Relaxed structures from a DFT study of these cases:
- I in place of one W atom in the top plane of the W(110) surface
- I in place of one W atom 2.2 Å below the W(110) surface
- I in place of one W atom 4.4 Å below the W(110) surface

They can include metastable forms, forms that only their symmetry keeps from distorting, and reference structures, such as a clean host or a free molecule. Many lattices were held, and may come from another functional. Learned potentials proposed many of the starting structures, and made any amorphous part.

A slab (1 I and 47 W atoms), relaxed in rev-vdW-DF2 with the first 16 atoms held:
48
Lattice="7.7703 0 0 -2.5901 7.3259 0 0 0 24.7" pbc="T T F"
W 0 0 5.5
W 2.59 0.916 5.5
W 5.18 1.831 5.5
W 0 2.747 5.5
W 2.59 3.663 5.5
W 5.18 4.579 5.5
W 0 5.494 5.5
W 2.59 6.41 5.5
W 3.885 0 7.743
W 6.475 0.916 7.743
W 1.295 1.831 7.743
W 3.885 2.747 7.743
W -1.295 3.663 7.743
W 1.295 4.579 7.743
W 3.885 5.494 7.743
W -1.295 6.41 7.743
W 7.769 0 9.993
W 2.588 0.914 9.985
W 5.178 1.833 9.985
W 0 2.747 9.995
W 2.589 3.664 9.984
W 5.181 4.58 9.985
W -0.002 5.496 9.99
W 2.591 6.41 9.995
W 3.884 0 12.222
W 6.485 0.908 12.238
W 1.298 1.835 12.225
W 3.888 2.745 12.218
W -1.296 3.663 12.222
W 1.288 4.583 12.238
W 3.882 5.49 12.225
W -1.29 6.407 12.231
W 5.162 1.843 14.437
W 7.764 0.004 14.478
W 2.568 0.888 14.48
W -0.003 2.742 14.495
W 2.587 3.664 14.469
W 5.199 4.609 14.48
W -0.002 5.495 14.508
W 2.594 6.414 14.495
W 6.427 0.949 16.641
W 1.353 1.831 16.631
W 3.91 2.729 16.615
W -1.285 3.65 16.6
W 1.363 4.53 16.617
W 3.904 5.439 16.631
W 1.31 7.32 16.6
I -2.112 6.987 18.391

A slab (1 I and 47 W atoms), relaxed in rev-vdW-DF2 with the first 16 atoms held:
48
Lattice="7.7703 0 0 -2.5901 7.3259 0 0 0 24.7" pbc="T T F"
W 0 0 5.5
W 2.59 0.916 5.5
W 5.18 1.831 5.5
W 0 2.747 5.5
W 2.59 3.663 5.5
W 5.18 4.579 5.5
W 0 5.494 5.5
W 2.59 6.41 5.5
W 3.885 0 7.743
W 6.475 0.916 7.743
W 1.295 1.831 7.743
W 3.885 2.747 7.743
W -1.295 3.663 7.743
W 1.295 4.579 7.743
W 3.885 5.494 7.743
W -1.295 6.41 7.743
W -0.002 0.005 9.983
W 2.59 0.915 9.992
W 5.182 1.826 9.983
W -0.004 2.75 10
W 2.584 3.663 9.983
W 5.18 4.578 9.989
W 0.006 5.494 9.983
W 2.594 6.407 10
W 3.881 0.003 12.219
W 6.475 0.915 12.244
W 1.299 1.828 12.219
W 3.864 2.718 12.195
W -1.28 3.652 12.207
W 1.295 4.578 12.244
W 3.87 5.505 12.207
W -1.274 6.439 12.195
W 0.017 0.035 14.506
W 2.59 0.915 14.514
W 5.163 1.795 14.506
W 0.045 2.714 14.508
W 2.562 3.634 14.506
W 0.028 5.522 14.506
W 2.545 6.442 14.508
I 5.18 4.578 14.563
W 6.474 0.915 16.673
W 3.84 2.683 16.706
W -1.202 3.596 16.71
W 1.295 4.578 16.673
W 3.791 5.56 16.71
W -1.251 6.473 16.706
W 3.861 0.015 16.763
W 1.317 1.814 16.763

A slab (1 I and 47 W atoms), relaxed in rev-vdW-DF2 with the first 16 atoms held:
48
Lattice="7.7703 0 0 -2.5901 7.3259 0 0 0 24.7" pbc="T T F"
W 0 0 5.5
W 2.59 0.916 5.5
W 5.18 1.831 5.5
W 0 2.747 5.5
W 2.59 3.663 5.5
W 5.18 4.579 5.5
W 0 5.494 5.5
W 2.59 6.41 5.5
W 3.885 0 7.743
W 6.475 0.916 7.743
W 1.295 1.831 7.743
W 3.885 2.747 7.743
W -1.295 3.663 7.743
W 1.295 4.579 7.743
W 3.885 5.494 7.743
W -1.295 6.41 7.743
W 7.746 0.017 9.962
W 2.615 0.951 9.97
W 5.181 1.831 9.989
W 0 2.747 10.01
W 2.589 3.663 9.989
W 5.155 4.543 9.97
W 0.024 5.477 9.962
W 2.59 6.41 10.01
I -1.295 6.41 12.179
W 3.908 0.024 12.258
W 6.428 0.949 12.267
W 1.31 1.861 12.258
W 3.885 2.747 12.256
W 6.46 3.633 12.257
W 1.342 4.545 12.267
W 3.862 5.47 12.258
W 5.176 1.833 14.536
W 0 2.746 14.519
W 2.594 3.66 14.535
W 2.59 6.409 14.519
W 7.75 0.014 14.553
W 2.61 0.943 14.571
W 5.16 4.549 14.571
W 0.02 5.479 14.553
W 6.494 0.901 16.687
W 1.285 1.834 16.713
W 3.884 2.747 16.685
W -1.287 3.659 16.713
W 1.275 4.592 16.687
W 3.878 5.501 16.713
W -1.296 6.41 16.7
W 1.301 7.318 16.713
